Relaxed structures: F-43m BN(100) on C2/c BiVO4(010)

4 cells of BN(100) on 1 of BiVO4(010), with [01-1] along [001]; the film is strained by +0.2% and +0.1% in the plane and +0.0% along its normal. The learned potential PET-MAD placed the film on the substrate, for up to three pairs of terminations. DFT then relaxed up to 6 Å on each side of the interface, with the rest of the substrate held and the rest of the film rigid, and the same atoms of each slab alone.

The interface (32 B, 8 Bi, 32 N, 32 O and 8 V atoms), relaxed in r2SCAN+rVV10:
112
Lattice="5.1104 0 0 0.0016 5.1177 0 0 0 50.4" pbc="T T F"
O 2.406 1.825 6.632
O 0.123 3.327 6.661
V 1.275 2.559 7.587
Bi 3.843 5.098 7.619
O 0.452 1.229 8.473
O 2.111 3.873 8.485
O 3.075 1.259 9.43
O 4.592 3.86 9.431
Bi 1.28 0.001 10.334
V 3.83 2.558 10.33
O 5.068 1.871 11.27
O 2.597 3.245 11.275
O 2.556 0.724 12.362
O 0.001 4.394 12.362
V 3.833 0 13.278
Bi 1.278 2.559 13.283
O 4.546 1.271 14.199
O 3.121 3.847 14.199
O 1.991 1.271 15.267
O 0.566 3.847 15.267
V 1.278 0 16.189
Bi 3.834 2.559 16.184
O 0.001 0.724 17.105
O 2.556 4.394 17.105
O 2.555 1.835 18.144
O 0.001 3.282 18.144
Bi 3.833 0 19.065
V 1.278 2.559 19.06
O 0.565 1.288 19.982
O 1.992 3.83 19.982
O 3.12 1.288 21.049
O 4.547 3.829 21.049
Bi 1.278 0 21.966
V 3.834 2.559 21.971
O 0 1.835 22.887
O 2.557 3.282 22.887
O 2.368 0.58 24.098
O 4.888 4.283 24.106
Bi 1.184 2.735 24.884
V 3.739 0.114 25.005
O 4.479 1.592 25.414
O 3.087 4.487 26.449
O 0.603 3.994 26.876
O 1.536 1.473 27.201
Bi 4.279 2.558 27.738
V 1.706 5.106 27.856
N 2.77 0.155 29.31
O 0.277 0.181 29.357
N 0.331 2.753 29.429
O 2.814 2.75 29.477
B 0.298 1.484 30.221
B 2.824 1.471 30.225
B 0.286 4.011 30.218
B 2.833 4.01 30.245
N 1.561 1.448 31.146
N 4.11 1.442 31.132
N 4.112 4.038 31.144
N 1.558 4.034 31.154
B 1.558 0.181 32.046
B 4.111 0.182 32.039
B 1.559 2.743 32.036
B 4.114 2.741 32.026
N 0.278 0.183 32.949
N 0.28 2.738 32.94
N 2.837 2.739 32.941
N 2.835 0.182 32.952
B 0.28 1.461 33.84
B 2.835 1.461 33.84
B 0.281 4.02 33.84
B 2.836 4.02 33.84
N 1.558 1.461 34.742
N 4.113 1.461 34.742
N 1.558 4.02 34.742
N 4.114 4.02 34.742
B 1.557 0.181 35.645
B 4.112 0.181 35.645
B 1.558 2.74 35.645
B 4.113 2.74 35.645
N 0.28 0.181 36.547
N 2.835 0.181 36.547
N 0.28 2.74 36.547
N 2.836 2.74 36.547
B 0.28 1.461 37.449
B 2.835 1.461 37.449
B 0.281 4.02 37.449
B 2.836 4.02 37.449
N 1.558 1.461 38.351
N 4.113 1.461 38.351
N 1.558 4.02 38.351
N 4.114 4.02 38.351
B 1.557 0.181 39.254
B 4.112 0.181 39.254
B 1.558 2.74 39.254
B 4.113 2.74 39.254
N 0.279 0.181 40.162
N 2.834 0.181 40.153
N 0.28 2.74 40.153
N 2.835 2.74 40.162
B 2.835 1.44 41.042
B 0.28 1.482 41.042
B 0.281 3.999 41.042
B 2.836 4.041 41.042
N 1.557 1.461 41.966
N 4.112 1.461 41.965
N 1.557 4.019 41.965
N 4.113 4.019 41.966
B 1.27 0.183 42.789
B 4.394 0.181 42.789
B 1.84 2.74 42.789
B 3.826 2.741 42.789
N 0.278 0.184 43.742
N 2.834 2.743 43.742

The strained slab of F-43m BN(100) alone (32 B and 32 N atoms), relaxed in r2SCAN+rVV10:
64
Lattice="5.1104 0 0 0.0016 5.1177 0 0 0 28" pbc="T T F"
N 2.822 0.155 6.815
N 0.268 2.714 6.815
B 2.823 1.149 7.736
B 0.268 1.719 7.736
B 0.268 3.709 7.736
B 2.823 4.278 7.736
N 1.545 1.435 8.579
N 4.101 1.434 8.578
N 1.545 3.993 8.579
N 4.1 3.993 8.579
B 1.528 0.155 9.492
B 4.116 0.155 9.492
B 1.562 2.714 9.492
B 4.084 2.714 9.492
N 0.267 0.155 10.395
N 2.822 0.155 10.391
N 0.268 2.714 10.391
N 2.823 2.714 10.395
B 0.267 1.434 11.293
B 2.822 1.434 11.293
B 0.268 3.993 11.293
B 2.823 3.993 11.293
N 1.545 1.434 12.196
N 4.1 1.434 12.196
N 1.546 3.993 12.196
N 4.101 3.993 12.196
B 1.544 0.155 13.098
B 4.1 0.155 13.098
B 1.545 2.714 13.098
B 4.1 2.714 13.098
N 0.267 0.155 14
N 2.822 0.155 14
N 0.268 2.714 14
N 2.823 2.714 14
B 0.267 1.434 14.902
B 2.822 1.434 14.902
B 0.268 3.993 14.902
B 2.823 3.993 14.902
N 1.545 1.434 15.805
N 4.1 1.434 15.805
N 1.546 3.993 15.805
N 4.101 3.993 15.805
B 1.544 0.155 16.707
B 4.1 0.155 16.707
B 1.545 2.714 16.707
B 4.1 2.714 16.707
N 0.266 0.155 17.615
N 2.821 0.155 17.606
N 0.267 2.714 17.606
N 2.822 2.714 17.615
B 2.822 1.414 18.495
B 0.267 1.456 18.496
B 0.268 3.973 18.495
B 2.823 4.015 18.496
N 1.544 1.434 19.419
N 4.099 1.434 19.419
N 1.544 3.993 19.419
N 4.1 3.993 19.419
B 1.258 0.156 20.243
B 4.381 0.155 20.243
B 1.827 2.713 20.243
B 3.814 2.715 20.243
N 0.265 0.157 21.195
N 2.821 2.716 21.195

The interface (32 B, 8 Bi, 32 N, 32 O and 8 V atoms), relaxed in r2SCAN+rVV10:
112
Lattice="5.1104 0 0 0.0016 5.1177 0 0 0 50.4" pbc="T T F"
O 2.406 1.825 6.905
O 0.123 3.327 6.934
V 1.275 2.559 7.861
Bi 3.843 5.098 7.892
O 0.452 1.229 8.746
O 2.111 3.873 8.758
O 3.075 1.259 9.703
O 4.592 3.86 9.704
Bi 1.28 0.001 10.606
V 3.83 2.558 10.603
O 5.068 1.871 11.543
O 2.597 3.245 11.548
O 2.556 0.724 12.635
O 0.001 4.394 12.635
V 3.833 0 13.551
Bi 1.278 2.559 13.556
O 4.546 1.271 14.472
O 3.121 3.847 14.472
O 1.991 1.271 15.54
O 0.566 3.847 15.54
V 1.278 0 16.462
Bi 3.834 2.559 16.457
O 0.001 0.724 17.378
O 2.556 4.394 17.378
O 2.555 1.835 18.417
O 0.001 3.282 18.417
Bi 3.833 0 19.338
V 1.278 2.559 19.333
O 0.565 1.288 20.255
O 1.992 3.83 20.255
O 3.12 1.288 21.322
O 4.547 3.829 21.322
Bi 1.278 0 22.239
V 3.834 2.559 22.244
O 0 1.835 23.16
O 2.557 3.282 23.16
O 2.595 0.708 24.163
O 0.058 4.38 24.19
V 3.856 0.053 25.117
Bi 1.249 2.703 25.069
O 4.457 1.413 25.998
O 3.122 3.962 26.035
O 0.555 4.126 26.85
O 1.954 1.111 27.729
Bi 3.991 2.435 28.2
V 1.119 4.895 28.243
O 4.386 0.278 28.506
O 1.943 3.357 28.699
B 1.78 2.583 29.837
B 4.268 5.048 29.843
N 0.523 2.348 30.427
N 0.451 4.89 30.429
N 3.021 2.315 30.462
N 3.059 4.917 30.513
B 0.512 1.096 31.338
B 0.489 3.634 31.347
B 3.043 1.073 31.37
B 3.066 3.658 31.367
N 1.772 1.072 32.267
N 4.343 1.085 32.266
N 1.776 3.637 32.264
N 4.34 3.624 32.266
B 1.777 2.357 33.165
B 4.341 2.353 33.166
B 1.777 4.915 33.164
B 4.341 4.919 33.163
N 0.503 2.356 34.066
N 3.058 2.356 34.066
N 0.504 4.915 34.066
N 3.059 4.915 34.066
B 0.503 1.076 34.968
B 3.058 1.076 34.968
B 0.504 3.635 34.968
B 3.059 3.635 34.968
N 1.78 1.076 35.87
N 4.336 1.076 35.87
N 1.781 3.635 35.87
N 4.337 3.635 35.87
B 1.781 2.356 36.773
B 4.336 2.356 36.773
B 1.782 4.915 36.773
B 4.337 4.915 36.773
N 0.503 2.356 37.675
N 3.058 2.356 37.675
N 0.504 4.915 37.675
N 3.059 4.915 37.675
B 0.503 1.076 38.577
B 3.058 1.076 38.577
B 0.504 3.635 38.577
B 3.059 3.635 38.577
N 1.78 1.076 39.479
N 4.336 1.076 39.479
N 1.781 3.635 39.479
N 4.337 3.635 39.479
B 1.782 2.357 40.367
B 4.337 2.356 40.368
B 1.783 4.915 40.368
B 4.338 4.915 40.367
N 0.516 2.356 41.274
N 3.045 2.356 41.274
N 0.491 4.914 41.274
N 3.072 4.915 41.274
B 0.504 1.077 42.181
B 3.058 1.076 42.181
B 0.503 3.635 42.181
B 3.06 3.636 42.181
N 1.779 1.067 43.085
N 4.334 1.087 43.088
N 1.78 3.646 43.088
N 4.335 3.626 43.085
B 4.334 2.357 43.467
B 1.779 4.916 43.467

The strained slab of F-43m BN(100) alone (32 B and 32 N atoms), relaxed in r2SCAN+rVV10:
64
Lattice="5.1104 0 0 0.0016 5.1177 0 0 0 26.88" pbc="T T F"
B 1.807 2.391 6.72
B 4.364 4.949 6.719
N 0.542 2.39 7.114
N 3.072 2.39 7.114
N 0.518 4.949 7.114
N 3.099 4.949 7.114
B 0.53 1.111 8.02
B 3.085 1.111 8.019
B 0.531 3.67 8.019
B 3.086 3.67 8.019
N 1.808 1.097 8.933
N 4.363 1.125 8.933
N 1.808 3.683 8.932
N 4.364 3.656 8.933
B 1.808 2.39 9.832
B 4.363 2.39 9.834
B 1.809 4.949 9.834
B 4.364 4.949 9.832
N 0.53 2.39 10.734
N 3.085 2.39 10.734
N 0.531 4.949 10.734
N 3.086 4.949 10.734
B 0.53 1.111 11.636
B 3.085 1.111 11.636
B 0.531 3.67 11.636
B 3.086 3.67 11.636
N 1.807 1.111 12.538
N 4.363 1.111 12.538
N 1.808 3.67 12.538
N 4.363 3.67 12.538
B 1.808 2.39 13.441
B 4.363 2.39 13.441
B 1.809 4.949 13.441
B 4.364 4.949 13.441
N 0.53 2.39 14.343
N 3.085 2.39 14.343
N 0.531 4.949 14.343
N 3.086 4.949 14.343
B 0.53 1.111 15.245
B 3.085 1.111 15.245
B 0.531 3.67 15.245
B 3.086 3.67 15.245
N 1.807 1.111 16.148
N 4.363 1.111 16.148
N 1.808 3.67 16.148
N 4.363 3.67 16.148
B 1.808 2.391 17.035
B 4.364 2.39 17.036
B 1.809 4.949 17.036
B 4.364 4.95 17.035
N 0.543 2.39 17.942
N 3.072 2.39 17.942
N 0.518 4.949 17.942
N 3.099 4.949 17.942
B 0.53 1.112 18.849
B 3.084 1.111 18.849
B 0.53 3.67 18.849
B 3.087 3.671 18.849
N 1.806 1.101 19.753
N 4.361 1.121 19.756
N 1.807 3.68 19.756
N 4.362 3.66 19.753
B 4.361 2.392 20.135
B 1.806 4.95 20.135
